Relaxed structures: amorphous As13Se56Te31

A learned potential made each cell by melting and quenching, and DFT then relaxed it at 0 K.

A cell of the glass, with its volume free (As12Se54Te30), relaxed in r2SCAN+rVV10:
96
Lattice="14.6433 0 0 0 14.6433 0 0 0 14.6433" pbc="T T T"
Se 11.873 10.381 0.143
Te 3.559 12.812 0.194
Se 8.37 11.824 0.273
Se 6.915 9.908 0.446
Te 12.26 0.264 0.47
Te 2.592 8.792 0.666
Se 0.272 12.417 0.668
As 0.096 3.734 0.832
Se 3.372 4.712 1.015
Se 5.748 13.826 0.993
Se 0.572 0.032 1.183
Se 12.441 2.924 1.455
Se 14.444 5.97 1.468
Te 4.71 7.098 1.52
Se 8.958 1.497 1.921
Te 4.912 2.895 1.97
Se 7.331 5.864 2.007
Te 9.7 8.669 2.262
Te 5.45 10.081 2.598
Se 1.751 9.891 2.815
As 14.162 8.874 3.073
As 1.496 6.112 3.311
Te 11.656 11.893 3.299
Se 10.163 5.139 3.518
Te 8.386 14.193 3.5
Se 4.172 14.518 3.534
Se 11.268 7.306 3.693
Te 11.971 3.465 3.948
Se 6.027 4.078 3.901
Se 1.356 3.832 4.131
Se 7.158 11.102 4.202
Se 1.297 12.552 4.329
Se 6.22 0.452 4.52
Se 13.534 0.518 4.622
As 8.852 9.431 4.655
Se 12.987 10.195 4.722
Se 14.635 7.285 4.846
Se 3.548 12.555 4.824
Se 11.621 13.823 4.949
Se 7.413 7.552 5.098
Te 3.996 6.481 5.635
Te 3.658 9.231 5.572
Se 4.771 3.235 5.841
As 0.212 13.804 6.151
Te 0 4.171 6.276
Se 1.815 0.894 6.509
Se 8.644 4.032 6.501
Te 9.893 1.865 7.24
Te 7.471 8.304 7.528
Se 6.899 0.019 7.64
Te 6.4 4.186 7.619
Se 10.834 8.246 7.648
Te 8.23 12.495 7.579
As 3.387 14.154 7.733
Te 5.178 9.922 7.8
Se 1.854 3.984 8.029
Se 11.563 11.596 8.029
Se 2.037 12.126 8.051
Te 3.036 6.228 8.258
Te 12.188 2.846 8.383
Se 10.429 13.516 8.606
Te 12.813 7.027 8.672
Se 14.591 8.774 9.025
Se 14.333 0.124 9.402
As 0.315 12.453 9.7
Se 3.273 0.843 9.759
Te 10.522 9.851 9.809
Se 7.06 0.737 9.875
Se 11.476 4.341 10.321
Se 7.864 9.719 10.357
Se 6.161 5.969 10.628
As 5.095 14.247 10.716
As 13.947 9.62 11.232
Se 10.934 0.779 11.394
Se 8.555 3.62 11.739
Se 1.651 10.11 11.68
Se 1.635 12.474 11.734
Te 13.452 0.547 11.792
Se 1.026 3.96 11.818
Se 10.335 11.98 11.792
Te 2.245 6.22 11.913
Te 7.619 7.703 11.927
Te 11.206 7.223 12.122
As 10.814 3.028 12.309
Se 13.77 7.574 12.525
Te 4.731 5.151 12.607
Se 5.29 0.99 12.661
Se 13.836 4.157 13.246
As 9.801 10.398 13.495
Te 12.907 12.385 13.499
Se 6.855 13.949 13.537
Se 7.553 3.564 13.856
Te 2.526 0.62 14.095
As 8.02 5.873 14.425
Se 9.676 0.489 14.563
Te 10.724 6.013 14.59

A cell of the glass, with its volume free (As14Se56Te31), relaxed in r2SCAN+rVV10:
101
Lattice="14.754 0 0 0 14.754 0 0 0 14.754" pbc="T T T"
Te 4.516 13.382 0.345
Se 6.572 3.465 0.499
Te 10.815 11.896 0.471
Te 1.824 12.808 0.62
Te 0.676 0.475 1.019
Te 10.252 1.45 1.045
Te 4.2 2.959 1.221
Se 3.183 5.296 1.389
Se 6.118 9.811 1.558
Te 12.232 9.655 1.656
Se 10.973 5.152 1.989
Se 8.857 12.066 2.041
Te 14.703 7.063 2.122
Te 6.715 7.497 2.385
Se 11.687 14.601 2.426
Se 14.752 3.593 2.729
Se 1.189 9.193 2.787
As 8.825 4.606 3.038
Se 10.256 8.85 3.093
Te 4.297 6.578 3.388
Se 4.525 14.256 3.568
Te 6.915 1.095 3.731
Se 9.425 2.397 3.749
As 9.853 13.672 3.672
Se 12.773 3.028 3.791
As 11.327 6.749 3.803
As 0.917 5.482 4.026
Te 0.91 13.103 4.139
Te 5.601 3.453 4.279
Te 14.194 10.244 4.325
Se 5.377 11.178 4.43
Te 2.516 0.76 4.457
Se 11.13 11.958 4.76
Se 9.396 5.97 5.005
As 7.038 9.72 5.414
Se 13.568 1.461 5.461
Se 13.997 5.583 5.726
Se 5.77 7.683 6.054
Se 1.98 7.841 6.097
As 5.961 12.87 6.074
Se 0.892 10.386 6.51
Se 0.352 12.793 6.628
As 12.001 13.343 6.564
Se 2.776 4.038 6.722
Se 10.148 0.154 6.787
Se 11.892 8.198 6.764
Te 6.018 4.008 7.036
Te 3.444 0.734 7.229
Se 8.393 2.875 7.259
As 10.272 9.989 7.27
Te 12.04 1.922 7.425
Se 7.051 11.106 7.386
Se 3.918 12.993 7.363
Te 1.101 5.669 7.579
Te 3.939 8.499 7.609
Se 11.794 11.578 8.22
Se 10.608 5.551 8.307
As 0.431 0.519 8.795
Te 7.891 7.696 8.818
Se 13.971 3.929 8.879
Te 13.191 7.908 8.935
Se 9.277 3.722 9.213
Se 6.814 14.174 9.31
Se 9.715 9.33 9.506
Te 5.443 1.615 9.663
Se 14.612 11.159 9.868
Se 5.727 5.517 9.951
Se 13.233 14.315 10.008
Se 0.644 2.55 10.12
Se 6.118 9.079 10.111
Te 3.404 4.253 10.227
As 11.836 6.035 10.307
Se 1.947 14.151 10.324
As 8.783 0.16 10.449
Te 2.141 10.102 10.363
Se 9.688 12.677 10.646
Se 1.559 7.658 10.778
As 5.034 7.361 11.445
As 0.022 13.07 11.377
Se 10.106 7.208 11.604
Se 11.817 10.569 12.133
Te 11.997 2.513 12.276
Se 8.263 11.667 12.265
Te 5.087 0.988 12.368
Se 4.561 12.785 12.58
Se 12.776 8.5 12.743
Te 6.466 4.266 12.761
Se 3.391 4.668 12.757
Te 7.865 0.759 12.889
Te 4.155 10.141 12.91
Se 9.22 3.889 12.958
Se 6.628 6.807 13.244
Se 1.022 1.312 13.328
Te 1.453 7.21 13.338
Se 11.067 0.383 13.431
As 9.769 10.195 13.395
Se 0.743 3.609 13.561
Se 10.184 5.927 13.601
Se 0.007 9.319 13.831
Se 6.455 9.721 13.955
Se 13.055 3.819 14.071

A cell of the glass, with its volume free (As12Se54Te30), relaxed in r2SCAN+rVV10:
96
Lattice="14.5429 0 0 0 14.5429 0 0 0 14.5429" pbc="T T T"
Se 9.76 2.782 0.256
Se 13.108 1.145 0.38
Te 7.43 12.359 0.463
Se 10.051 12.641 0.771
Se 12.326 5.264 0.88
As 9.896 5.003 1.312
Te 13.272 12.619 1.372
Se 4.258 13.772 1.351
Te 2.589 1.073 1.524
Se 5.027 4.405 1.732
Se 14.524 8.902 1.789
Te 6.867 0.929 2.078
Se 9.431 1.46 2.137
Se 6.279 6.466 2.055
Se 7.077 9.335 2.123
Te 13.312 3.474 2.344
Te 3.444 10.852 2.491
Se 13.054 10.503 2.807
Se 10.322 7.813 2.944
Te 2.128 8.33 2.991
Se 13.605 14.388 3.315
Se 5.687 2.858 3.38
As 9.135 9.908 3.421
Se 9.744 4.251 3.566
Se 5.532 10.248 3.761
Se 2.724 5.008 4.281
Te 8.388 13.512 4.336
Se 13.399 5.169 4.41
Se 1.854 2.817 4.525
Te 8.955 6.518 4.637
Se 14.154 13.215 5.245
Se 6 13.43 5.333
Se 10.068 1.57 5.646
Se 8.4 9.3 5.563
Te 2.08 13.933 5.645
Te 14.145 3.228 5.827
Se 5.103 0.994 5.983
Se 3.282 7.97 6.098
Se 9.977 12.457 6.07
Se 11.692 9.135 6.181
As 2.005 5.867 6.411
Se 13.974 8.797 6.537
Se 2.954 11.697 6.607
As 11.135 14.414 6.932
Se 11.104 3.196 7.037
Se 6.772 6.815 7.315
Te 10.557 7.108 7.436
Se 3.628 4.455 7.453
Se 7.587 3.203 7.753
Te 6.796 11.847 7.788
Se 13.253 11.767 8.018
Te 1.441 1.442 8.129
Te 4.736 8.106 8.159
Se 12.481 5.888 8.268
Te 5.87 1.405 8.374
Te 4.268 12.466 8.713
As 13.849 9.558 8.838
Se 9.769 0.201 8.919
As 6.493 5.037 8.921
As 10.329 2.485 9.322
Se 1.646 9.902 9.315
Se 7.438 9.882 9.418
Te 9.877 10.456 9.644
Se 0.789 3.599 9.684
Te 3.018 4.879 9.875
Se 13.201 13.152 9.896
Te 1.123 13.946 9.95
Se 8.323 5.946 10.21
Se 12.503 2.121 10.409
Se 1.627 8.251 10.973
Te 13.265 6.147 11.309
Te 6.328 2.866 11.53
Se 5.645 13.045 11.679
Se 8.526 4.155 11.8
Te 3.209 1.013 11.85
Se 5.132 9.61 12.124
As 1.004 2.503 12.229
Se 8.945 0.31 12.418
Te 12.239 3.746 12.353
Te 9.807 10.934 12.357
Se 2.13 11.914 12.559
Te 12.746 10.375 12.72
Se 10.447 7.249 13.046
Se 5.286 6.04 13.065
As 10.669 13.351 13.101
Te 1.184 9.593 13.206
Se 2.269 4.328 13.285
As 4.514 11.609 13.258
Te 0.405 6.301 13.533
As 6.811 14.403 13.462
Se 8.268 7.98 13.722
Te 4.511 2.455 13.837
Te 4.177 8.066 13.989
Se 0.712 0.652 14.143
Se 11.928 8.549 14.357
As 7.349 5.868 14.48

A cell of the glass, with its volume free (As14Se58Te32), relaxed in r2SCAN+rVV10:
104
Lattice="14.8856 0 0 0 14.8856 0 0 0 14.8856" pbc="T T T"
Se 4.721 3.675 0.171
Se 5.053 0.11 0.486
Se 13.331 1.59 0.691
Se 10.619 4.412 0.893
Se 4.41 10.808 0.889
Te 8.221 12.465 0.964
Se 13.137 12.754 0.989
As 13.13 7.44 1.164
Te 2.088 7.654 1.212
Se 11.457 9.228 1.329
Te 5.985 5.522 1.357
Se 10.246 0.332 1.484
Se 14.742 4.566 2.102
Se 2.507 11.413 2.134
Se 5.582 9.25 2.221
Te 1.809 0.625 2.271
Se 0.035 8.716 2.26
As 11.866 1.736 2.62
Te 2.223 5.334 2.687
Te 9.548 5.847 2.669
As 7.852 2.866 3.119
Te 7.55 10.669 3.164
Se 6.67 0.703 3.251
Te 3.465 13.518 3.331
Se 6.066 4.368 3.685
Se 12.882 14.828 3.94
Se 9.997 12.801 4.006
As 13.036 10.377 4.117
Te 11.835 6.791 4.199
Te 0.177 1.152 4.404
Te 13.545 4.64 4.42
Se 14.619 12.003 4.607
Te 4.713 1.297 4.806
Se 8.005 8.184 4.845
Se 6.066 11.855 4.938
Se 10.866 10.985 5.281
Se 10.007 1.088 5.426
Se 8.607 2.971 5.406
As 8.431 14.068 5.492
Te 2.336 9.788 5.602
Te 1.775 6.753 5.748
Se 13.264 8.827 5.935
Te 4.971 9.196 5.943
Se 2.218 3.928 5.973
Se 4.449 6.567 6.268
Te 2.133 13.541 6.419
Te 7.42 6.493 6.587
Se 4.457 12.818 7.14
Te 5.561 0.374 7.27
Se 10.711 5.221 7.37
Te 14.499 10.953 7.437
Se 13.034 4.621 7.646
As 8.452 11 7.611
Te 12.013 12.641 7.572
Te 6.29 3.423 7.744
Se 9.229 13.343 7.727
Se 14.881 1.582 8.042
Se 1.16 3.666 8.059
As 12.606 2.316 8.374
Se 1.639 6.871 8.405
Se 0.981 12.933 8.636
Se 7.121 7.944 8.721
Se 10.357 10.058 8.84
Se 8.434 2.683 9.048
Te 14.139 7.339 9.098
Se 6.664 11.206 9.247
Se 9.475 4.806 9.343
As 9.363 8.005 9.637
Se 12.804 14.142 9.68
Se 14.323 9.786 9.8
Se 2.814 0.567 10.036
Te 6.257 13.659 10.013
Te 4.822 3.979 10.056
Se 3.49 8.616 10.585
Se 12.658 2.858 10.736
As 10.525 1.83 10.938
As 0.933 1.345 11.327
Se 1.538 3.744 11.29
Se 11.08 14.326 11.285
Te 4.739 1.477 11.519
Se 8.611 8.795 11.804
As 8.039 12.875 11.829
Te 7.119 4.757 11.944
Se 5.398 8.685 11.952
Se 1.791 8.472 12.211
Se 14.709 12.085 12.392
As 10.897 8.991 12.544
Se 6.041 11.917 12.774
Se 11.085 11.359 13.012
Se 13.455 5.562 13.079
Te 5.251 6.398 13.115
Se 9.976 2.509 13.187
Te 9.944 5.162 13.322
Te 1.772 10.769 13.341
Te 3.622 14.138 13.411
Se 8.551 14.468 13.498
Se 1.519 0.774 13.607
Te 0.709 4.294 13.624
Se 13.829 7.816 13.72
As 13.24 11.113 14.092
Te 6.565 1.888 14.301
Se 7.394 10.671 14.257
Se 9.969 8.223 14.685
As 12.006 14.6 14.783

A cell of the glass, with its volume free (As12Se54Te30), relaxed in r2SCAN+rVV10:
96
Lattice="14.555 0 0 0 14.555 0 0 0 14.555" pbc="T T T"
As 10.781 1.113 0.193
Se 13.159 8.581 0.33
As 5.341 10.362 0.27
Te 2.261 3.341 0.582
Te 3.212 6 0.736
Se 12.85 2.23 0.828
Se 1.482 0.22 1.091
Se 11.281 7.219 1.092
Se 6.343 3.501 1.204
Se 3.158 10.512 1.207
Te 11.296 11.894 1.772
Te 0.658 7.154 2.1
Se 8.265 8.759 2.092
Te 13.954 11.181 2.224
Se 7.685 5.02 2.335
Se 10.066 1.069 2.512
Se 5.699 0.061 2.704
Te 6.321 7.255 2.745
Se 0.657 3.546 2.752
Se 5.163 2.287 2.896
As 12.173 2.03 3.142
Se 7.903 11.999 3.238
Te 11.017 4.505 3.365
Te 2.096 14.454 3.39
Te 4.347 10.083 3.524
Se 13.219 8.048 3.723
Se 0.067 12.693 4.144
Se 2.19 6.744 4.169
Se 7.449 14.127 4.29
Se 1.811 2.381 4.38
Se 2.402 9.021 4.763
Se 9.602 9.092 4.855
Se 11.159 12.416 4.86
Te 12.73 5.957 5.071
As 8.969 11.304 5.325
Se 9.367 3.943 5.354
Se 5.949 5.762 5.563
Te 11.317 0.732 6.144
Se 6.019 9.447 6.278
Te 12.826 11.002 6.308
Te 7.341 2.002 6.575
Se 4.862 4.076 6.849
As 4.749 7.444 6.847
Se 5.627 12.754 6.866
Se 3.11 0.904 7.05
Te 11.239 3.368 7.102
Se 9.113 0.131 7.247
Te 1.691 5.528 7.17
Te 1.32 13.641 7.245
Te 10.767 9.171 7.334
As 4.245 10.81 7.273
Se 0.384 9.269 7.647
Se 14.204 7.004 7.726
Se 14.095 2.337 8.169
Se 9.594 6.678 8.188
As 4.568 14.192 8.485
Se 6.324 1.255 8.837
As 8.644 11.133 8.821
Te 5.985 7.205 9.206
Se 10.693 12.358 9.25
Te 0.036 0.13 9.441
Te 5.798 4.457 9.412
Se 2.123 4.838 9.623
Se 4.704 10.57 9.618
Se 12.03 8.814 9.763
As 14.422 4.021 9.921
Te 8.901 4.243 9.873
Te 3.144 8.565 9.921
Se 0.803 9.818 9.92
Se 7.364 12.749 10.159
As 10.068 7.682 10.36
Se 11.365 4.952 10.505
Se 8.486 9.53 10.636
Se 10.036 0.885 10.983
Te 2.775 1.922 11.189
Se 1.805 12.439 11.151
As 9.505 13.093 11.242
Se 0.275 2.722 11.902
Te 7.439 5.285 11.953
As 8.214 1.57 12.429
Se 14.279 5.909 12.635
Se 13.313 8.041 12.62
Se 2.447 14.292 12.614
Se 4.181 3.1 12.842
Se 5.303 11.621 12.782
Te 12.171 4.333 12.888
Te 12.988 13.327 12.978
Se 2.986 7.347 13.085
Te 0.566 11.548 13.185
Te 5.454 8.144 13.26
Te 5.42 14.085 13.409
Se 11.286 11.626 13.726
Se 9.947 7.021 13.794
Se 9.515 3.019 13.892
Se 8.036 14.228 13.912
Te 8.457 9.173 14.092

A cell of the glass, with its volume free (As14Se58Te32), relaxed in r2SCAN+rVV10:
104
Lattice="14.9954 0 0 0 14.9954 0 0 0 14.9954" pbc="T T T"
Se 1.373 8.553 0.187
Se 3.159 12.195 0.158
Se 7.236 8.026 0.426
Te 0.344 6.277 0.83
As 8.128 5.807 0.897
Te 10.158 14.163 1.117
Se 5.515 0.406 1.329
Te 13.121 9.983 1.402
Se 1.192 12.645 1.396
Se 12.648 14.694 1.377
Te 10.592 6.915 1.485
Te 10.517 10.807 1.671
Se 7.088 10.939 1.696
Se 1.041 14.967 1.689
Se 10.365 3.025 1.964
Se 4.232 6.914 2.427
Te 2.74 8.934 2.354
As 7.136 8.673 2.69
Se 14.119 2.633 2.829
Te 12.171 4.723 2.779
Se 7.26 5.654 3.007
Se 14.477 6.964 3.083
Te 4.697 1.855 3.193
Se 9.757 8.694 3.167
Te 5.334 11.937 3.254
Se 2.89 5.162 3.5
As 12.538 0.864 3.575
Se 8.653 2.779 3.57
Te 14.057 11.049 3.787
Se 2.878 0.287 4.156
Te 10.22 12.111 4.599
Se 6.622 13.661 4.565
As 1.402 6.683 4.663
Se 14.242 14.564 4.725
Te 0.952 2.888 4.875
Se 9.212 1.006 5.049
Se 2.894 11.426 5.223
Te 12.254 10.221 5.655
Se 8.86 6.717 5.813
Se 6.162 3.961 5.896
Se 0.182 5.052 5.971
Te 3.614 9.123 6.028
Se 12.479 2.776 6.138
Se 7.47 10.304 6.223
Te 6.362 6.52 6.412
Se 14.594 8.488 6.354
Te 3.95 0.27 6.525
As 10.009 2.763 6.487
Se 1.066 12.24 6.481
As 7.138 12.615 6.759
Se 9.456 13.256 6.877
Te 13.128 14.062 6.961
Se 11.791 6.128 7.096
Te 2.678 2.553 7.475
Se 3.458 5.968 7.584
Se 5.599 9.674 7.568
As 9.794 7.07 8.023
Te 13.554 1.569 8.105
Te 5.216 3.72 8.261
Te 2.262 13.352 8.459
Se 9.877 1.693 8.607
Se 14.872 7.971 8.585
Se 6.322 1.29 8.66
Te 13.244 5.88 9.147
Se 8.787 5.183 9.257
As 10.72 3.77 9.543
Se 10.559 10.366 9.617
Te 3.25 7.355 9.707
Te 10.913 12.928 9.842
Se 0.897 11.638 10.03
Se 6.852 12.92 10.161
Te 5.846 7.56 10.608
Se 14.621 0.347 10.8
As 5.691 1.023 10.949
Te 13.203 9.313 10.905
Se 8.868 9.517 10.978
Se 3.443 14.989 11.042
Te 1.588 1.896 11.206
Te 4.696 11.818 11.182
Se 4.678 3.214 11.394
Se 10.337 3.132 11.824
Se 9.146 0.169 11.949
Se 0.23 8.265 12.097
As 8.343 12.854 12.105
Te 1.023 13.151 12.064
Se 14.6 5.986 12.269
Te 11.95 13.861 12.33
Se 12.599 2.817 12.441
As 6.666 4.175 12.397
Se 10.679 6.463 12.361
Se 5.698 6.317 12.828
As 9.936 8.65 13.034
Se 11.903 9.965 13.084
Se 2.214 11.078 13.291
Se 13.85 12.51 13.342
Se 5.889 11.135 13.35
As 12.708 6.413 13.77
Se 6.826 13.237 13.935
Te 1.035 1.069 14.195
As 4.771 1.548 14.292
Te 8.848 0.925 14.406
Se 12.611 4.066 14.443
Se 6.288 3.41 14.68
Se 2.8 2.725 14.966
